Relaxed structures: Sn(100) on LiTaO3(11−20) (lithium niobate structure)

The metal film is strained to fit the substrate, and the learned potential PET-MAD placed it. DFT then relaxed the substrate's upper half and the film's two nearest planes, with the rest of the film rigid.

The substrate's slab alone (24 Li, 72 O and 24 Ta atoms), relaxed in r2SCAN+rVV10:
120
Lattice="-7.9607 -5.4349 0 6.5166 -10.8698 0 0 0 32.5414" pbc="T T F"
Li -0.186 -12.388 5.5
Li 0.296 -6.953 5.5
Li 0.777 -1.518 5.5
O 1.051 -10.723 5.868
O -5.947 -5.289 5.868
O 1.532 -5.289 5.868
O -1.17 -13.94 6.185
O -0.689 -8.505 6.185
O -0.208 -3.07 6.185
O -1.536 -11.419 6.548
O -1.054 -5.984 6.548
O -0.573 -0.55 6.548
Ta -0.63 -15.585 7.097
O 3.294 -12.823 7.128
Ta -0.148 -10.15 7.097
O -3.704 -7.388 7.128
O 3.775 -7.388 7.128
Ta 0.333 -4.715 7.097
Li 2.482 -11.136 7.16
Li -4.516 -5.701 7.16
Li 2.963 -5.701 7.16
Ta -2.41 -12.964 7.436
Ta -1.928 -7.529 7.436
Ta -1.447 -2.094 7.436
O -2.356 -14.774 8.319
O 0.719 -11.593 8.332
O -1.874 -9.339 8.319
O -6.279 -6.158 8.332
O 1.2 -6.158 8.332
O -1.393 -3.904 8.319
Li 1.739 -13.279 8.436
Li -5.259 -7.844 8.436
Li 2.22 -7.844 8.436
O 0.288 -14.503 8.541
O 0.769 -9.068 8.541
O 1.25 -3.633 8.541
O -2.088 -12.131 9.078
O -1.607 -6.696 9.078
O -1.125 -1.261 9.078
O -4.372 -10.392 9.152
O 3.107 -10.392 9.152
O -3.891 -4.957 9.152
Ta 1.181 -10.577 9.916
Ta -2.632 -10.341 9.919
Ta 4.847 -10.341 9.919
Ta -5.816 -5.142 9.916
Ta 1.663 -5.142 9.916
Ta -2.151 -4.906 9.919
Li -1.125 -13.623 9.97
Li -0.643 -8.188 9.97
Li -0.162 -2.754 9.97
O -1.102 -15.787 10.551
O -0.621 -10.352 10.551
O -0.139 -4.917 10.551
O -2.758 -8.691 10.812
O 4.721 -8.691 10.812
O -2.277 -3.256 10.812
O 1.565 -12.141 10.91
O -5.432 -6.705 10.911
O 2.049 -6.707 10.908
O -3.081 -11.375 11.517
O 4.4 -11.375 11.519
O 1.839 -9.46 11.471
O -2.598 -5.938 11.52
O -5.163 -4.024 11.474
O 2.32 -4.024 11.47
O -0.849 -13.054 11.839
O -0.366 -7.621 11.838
O 0.114 -2.185 11.84
Li 2.622 -11.043 12.317
Li 3.102 -5.608 12.319
Li -0.876 -10.903 12.39
Li -4.362 -5.582 12.362
Li -7.876 -5.468 12.385
Li -0.389 -5.473 12.384
Ta 0.938 -13.374 12.518
Ta -2.802 -13.059 12.472
Ta -6.055 -7.938 12.513
Ta 1.422 -7.94 12.515
Ta -2.322 -7.625 12.468
Ta -1.838 -2.189 12.469
O 2.869 -13.104 13.116
O -4.128 -7.662 13.12
O 3.351 -7.668 13.119
O 0.818 -11.448 13.349
O -1.875 -9.418 13.284
O 5.606 -9.42 13.284
O 1.3 -6.014 13.346
O -1.378 -3.982 13.28
O -6.197 -6.019 13.35
O -2.186 -12.041 13.99
O -1.694 -6.614 13.99
O -1.232 -1.177 13.998
O 0.441 -14.173 14.157
O 0.927 -8.742 14.151
O 1.415 -3.306 14.153
O -3.861 -4.794 14.843
O -4.337 -10.207 14.923
O 3.139 -10.204 14.926
Ta -2.372 -10.131 14.926
Ta 5.104 -10.132 14.925
Ta -1.894 -4.709 14.909
Ta 1.188 -10.746 15.027
Ta -5.818 -5.308 15.019
Ta 1.668 -5.309 15.023
Li -1.142 -13.105 15.264
Li -4.201 -8.02 15.286
Li 3.276 -8.024 15.282
Li -0.629 -7.668 15.252
Li -3.722 -2.589 15.252
Li -0.177 -2.246 15.255
O -1.121 -16.073 15.7
O -0.632 -10.638 15.698
O -0.15 -5.194 15.692
O -2.365 -8.56 15.829
O 5.114 -8.558 15.824
O -1.918 -3.148 15.828
O 1.607 -12.207 15.952
O -5.386 -6.752 15.968
O 2.082 -6.768 15.957

The strained film alone (48 Sn atoms), relaxed in r2SCAN+rVV10:
48
Lattice="-7.9607 -5.4349 0 6.5166 -10.8698 0 0 0 32.5414" pbc="T T F"
Sn -2.645 -11.979 18.048
Sn 2.052 -3.9 18.027
Sn 2.036 -12.089 18.288
Sn 4.69 -10.273 18.325
Sn -5.289 -5.626 18.305
Sn -2.659 -3.799 18.298
Sn -0.448 -13.963 18.404
Sn 0.552 -9.377 18.376
Sn -2.901 -8.957 18.375
Sn 2.32 -6.923 18.363
Sn -1.147 -6.492 18.354
Sn -0.167 -1.922 18.405
Sn -3.416 -11.962 20.924
Sn -5.186 -9.354 20.916
Sn -4.03 -4.587 20.939
Sn -1.927 -14.76 20.991
Sn 0.684 -12.825 21.019
Sn 3.455 -11.288 20.95
Sn -0.812 -10.063 21.034
Sn -2.592 -7.438 21.038
Sn -6.617 -6.52 20.976
Sn 0.195 -5.844 21.016
Sn -1.26 -3.049 21.045
Sn 1.978 -8.461 21.068
Sn -0.155 -13.574 23.861
Sn 2.498 -11.763 23.861
Sn -2.448 -11.31 23.861
Sn 5.152 -9.951 23.861
Sn 0.205 -9.498 23.861
Sn -3.414 -8.139 23.861
Sn 2.859 -7.686 23.861
Sn -0.76 -6.328 23.861
Sn -5.706 -5.875 23.861
Sn 1.893 -4.516 23.861
Sn -3.053 -4.063 23.861
Sn -0.399 -2.251 23.861
Sn -2.146 -14.933 26.795
Sn 0.508 -13.121 26.795
Sn -3.111 -11.763 26.795
Sn 3.161 -11.31 26.795
Sn -0.458 -9.951 26.795
Sn -5.404 -9.498 26.795
Sn 2.196 -8.139 26.795
Sn -2.75 -7.686 26.795
Sn -6.37 -6.328 26.795
Sn -0.097 -5.875 26.795
Sn -3.716 -4.516 26.795
Sn -1.062 -2.704 26.795

The substrate's slab alone (24 Li, 72 O and 24 Ta atoms), relaxed in r2SCAN+rVV10:
120
Lattice="-7.9607 -5.4349 0 6.5166 -10.8698 0 0 0 32.5414" pbc="T T F"
Li -0.186 -12.388 5.5
Li 0.296 -6.953 5.5
Li 0.777 -1.518 5.5
O 1.051 -10.723 5.868
O -5.947 -5.289 5.868
O 1.532 -5.289 5.868
O -1.17 -13.94 6.185
O -0.689 -8.505 6.185
O -0.208 -3.07 6.185
O -1.536 -11.419 6.548
O -1.054 -5.984 6.548
O -0.573 -0.55 6.548
Ta -0.63 -15.585 7.097
O 3.294 -12.823 7.128
Ta -0.148 -10.15 7.097
O -3.704 -7.388 7.128
O 3.775 -7.388 7.128
Ta 0.333 -4.715 7.097
Li 2.482 -11.136 7.16
Li -4.516 -5.701 7.16
Li 2.963 -5.701 7.16
Ta -2.41 -12.964 7.436
Ta -1.928 -7.529 7.436
Ta -1.447 -2.094 7.436
O -2.356 -14.774 8.319
O 0.719 -11.593 8.332
O -1.874 -9.339 8.319
O -6.279 -6.158 8.332
O 1.2 -6.158 8.332
O -1.393 -3.904 8.319
Li 1.739 -13.279 8.436
Li -5.259 -7.844 8.436
Li 2.22 -7.844 8.436
O 0.288 -14.503 8.541
O 0.769 -9.068 8.541
O 1.25 -3.633 8.541
O -2.088 -12.131 9.078
O -1.607 -6.696 9.078
O -1.125 -1.261 9.078
O -4.372 -10.392 9.152
O 3.107 -10.392 9.152
O -3.891 -4.957 9.152
Ta 1.181 -10.577 9.916
Ta -2.632 -10.341 9.919
Ta 4.847 -10.341 9.919
Ta -5.816 -5.142 9.916
Ta 1.663 -5.142 9.916
Ta -2.151 -4.906 9.919
Li -1.125 -13.623 9.97
Li -0.643 -8.188 9.97
Li -0.162 -2.754 9.97
O -1.102 -15.787 10.551
O -0.621 -10.352 10.551
O -0.139 -4.917 10.551
O -2.758 -8.691 10.812
O 4.721 -8.691 10.812
O -2.277 -3.256 10.812
O 1.568 -12.138 10.91
O -5.43 -6.703 10.91
O 2.05 -6.703 10.91
O -3.079 -11.374 11.518
O 4.4 -11.374 11.518
O 1.834 -9.456 11.465
O -2.598 -5.939 11.518
O -5.164 -4.021 11.465
O 2.316 -4.021 11.465
O -0.848 -13.051 11.838
O -0.367 -7.616 11.838
O 0.115 -2.181 11.838
Li 2.619 -11.042 12.31
Li -4.379 -5.607 12.31
Li 3.101 -5.607 12.31
Li -0.876 -10.903 12.387
Li -7.874 -5.468 12.387
Li -0.394 -5.468 12.387
Ta 0.943 -13.374 12.514
Ta -2.8 -13.06 12.47
Ta -6.055 -7.939 12.514
Ta 1.424 -7.939 12.514
Ta -2.318 -7.625 12.47
Ta -1.837 -2.19 12.47
O 2.87 -13.105 13.117
O -4.128 -7.67 13.117
O 3.351 -7.67 13.117
O 0.819 -11.449 13.346
O -1.871 -9.419 13.286
O 5.608 -9.419 13.286
O -6.179 -6.014 13.346
O 1.3 -6.014 13.346
O -1.389 -3.985 13.286
O -2.184 -12.046 13.993
O -1.703 -6.611 13.993
O -1.221 -1.176 13.993
O 0.446 -14.178 14.15
O 0.928 -8.743 14.15
O 1.409 -3.308 14.15
O -4.337 -10.209 14.923
O 3.143 -10.209 14.923
Ta -2.371 -10.136 14.927
Ta 5.109 -10.136 14.927
O -3.855 -4.774 14.923
Ta -1.889 -4.701 14.927
Ta 1.19 -10.748 15.025
Ta -5.807 -5.314 15.025
Ta 1.672 -5.314 15.025
Li -1.122 -13.117 15.247
Li -0.641 -7.682 15.247
Li -0.159 -2.248 15.247
Li -4.203 -8.036 15.277
Li 3.276 -8.036 15.277
Li -3.722 -2.601 15.277
O -1.11 -16.071 15.698
O -0.629 -10.636 15.698
O -0.148 -5.201 15.698
O -2.366 -8.563 15.828
O 5.113 -8.563 15.828
O -1.885 -3.128 15.828
O 1.603 -12.211 15.951
O -5.395 -6.776 15.951
O 2.084 -6.776 15.951

The strained film alone (48 Sn atoms), relaxed in r2SCAN+rVV10:
48
Lattice="-7.9607 -5.4349 0 6.5166 -10.8698 0 0 0 32.5414" pbc="T T F"
Sn -0.198 -13.66 18.325
Sn 2.455 -11.848 18.325
Sn -1.728 -10.892 18.321
Sn 5.109 -10.037 18.325
Sn 0.926 -9.08 18.321
Sn -3.457 -8.225 18.325
Sn 3.579 -7.269 18.321
Sn -0.803 -6.413 18.325
Sn -4.986 -5.457 18.321
Sn 1.85 -4.602 18.325
Sn -2.333 -3.646 18.321
Sn 0.321 -1.834 18.321
Sn -1.503 -14.569 20.977
Sn 1.15 -12.758 20.977
Sn -3.052 -11.783 20.975
Sn 3.804 -10.946 20.977
Sn -0.399 -9.971 20.975
Sn -4.761 -9.134 20.977
Sn 2.255 -8.16 20.976
Sn -2.108 -7.323 20.977
Sn -6.31 -6.348 20.975
Sn 0.546 -5.511 20.977
Sn -3.657 -4.537 20.975
Sn -1.003 -2.725 20.976
Sn 0.196 -13.403 23.83
Sn 2.85 -11.591 23.83
Sn -2.096 -11.138 23.83
Sn 5.503 -9.78 23.83
Sn 0.557 -9.327 23.83
Sn -3.062 -7.968 23.83
Sn 3.211 -7.515 23.83
Sn -0.408 -6.156 23.83
Sn -5.355 -5.703 23.83
Sn 2.245 -4.345 23.83
Sn -2.701 -3.892 23.83
Sn -0.047 -2.08 23.83
Sn -1.794 -14.762 26.764
Sn 0.86 -12.95 26.764
Sn -2.76 -11.591 26.764
Sn 3.513 -11.138 26.764
Sn -0.106 -9.78 26.764
Sn -5.052 -9.327 26.764
Sn 2.548 -7.968 26.764
Sn -2.399 -7.515 26.764
Sn -6.018 -6.156 26.764
Sn 0.255 -5.703 26.764
Sn -3.364 -4.345 26.764
Sn -0.711 -2.533 26.764
